Relaxed structures from a DFT study of the etch step (*Ge)(*Si)(*SiCl)SiCl → the surface without it + SiCl2(g) (SiCl2 leaving, with its neighbour's Cl; Ge in place of one of the site's Si neighbours) on Si(100)-(2×1), with one Cl on each dimer atom

They can include metastable forms and reference structures, such as a clean host or a free molecule. Learned potentials proposed many of the starting structures, and made any amorphous part.

A slab (Cl6GeH16Si54), relaxed in r2SCAN+rVV10 with the first 32 atoms held:
77
Lattice="10.8715 0 0 0 10.8715 0 0 0 27.5" pbc="T T F"
H 0.805 0.805 6.004
H 6.24 0.804 6
H 1.913 1.913 6.004
H 7.35 1.914 6
H 3.523 3.523 6.004
H 8.958 3.522 6
H 4.63 4.63 6.004
H 10.068 4.632 6
H 0.804 6.24 6
H 6.241 6.241 6.004
H 1.914 7.35 6
H 7.348 7.348 6.004
H 3.522 8.958 6
H 8.959 8.959 6.004
H 4.632 10.068 6
H 10.066 10.066 6.004
Si 0 0 6.927
Si 5.436 0 6.927
Si 2.718 2.718 6.927
Si 8.154 2.718 6.927
Si 0 5.436 6.927
Si 5.436 5.436 6.927
Si 2.718 8.154 6.927
Si 8.154 8.154 6.927
Si 4.077 1.359 8.286
Si 9.513 1.359 8.286
Si 1.359 4.077 8.286
Si 6.795 4.077 8.286
Si 4.077 6.795 8.286
Si 9.513 6.795 8.286
Si 1.359 9.513 8.286
Si 6.795 9.513 8.286
Si 8.138 0.017 9.636
Si 5.481 2.674 9.624
Si 2.687 5.466 9.64
Si 5.411 8.163 9.65
Si 10.87 8.158 9.629
Si 10.863 2.741 9.65
Si 8.169 5.416 9.657
Si 2.737 10.855 9.659
Si 4.095 4.055 10.863
Si 9.502 9.526 10.944
Si 1.379 1.385 10.96
Si 1.324 6.83 11.042
Si 6.768 6.775 10.957
Si 6.814 1.339 11.071
Si 9.532 4.083 11.08
Si 4.07 9.492 11.083
Si 0.004 0.023 12.262
Si 2.78 2.771 12.265
Si 5.37 5.381 12.267
Si 8.125 8.156 12.256
Si 8.176 2.712 12.452
Si 10.869 5.493 12.465
Si 2.679 8.135 12.477
Si 5.441 10.85 12.455
Si 9.64 1.367 13.746
Si 4.12 1.463 13.729
Si 6.69 4.035 13.725
Si 3.873 6.482 13.712
Si 9.409 6.869 13.741
Si 6.78 9.381 13.742
Si 1.293 9.603 13.746
Ge 1.693 4.323 13.757
Si 2.284 0.56 14.9
Si 0.659 2.364 14.949
Si 7.579 5.879 14.892
Si 5.756 7.486 14.918
Si 10.341 8.682 14.947
Si 8.622 10.394 14.935
Si 4.811 3.349 14.985
Cl 2.795 0.075 16.844
Cl 8.067 5.377 16.837
Cl 8.098 0.04 16.864
Cl 0.115 2.728 16.902
Cl 5.359 8.023 16.868
Cl 10.83 8.188 16.889
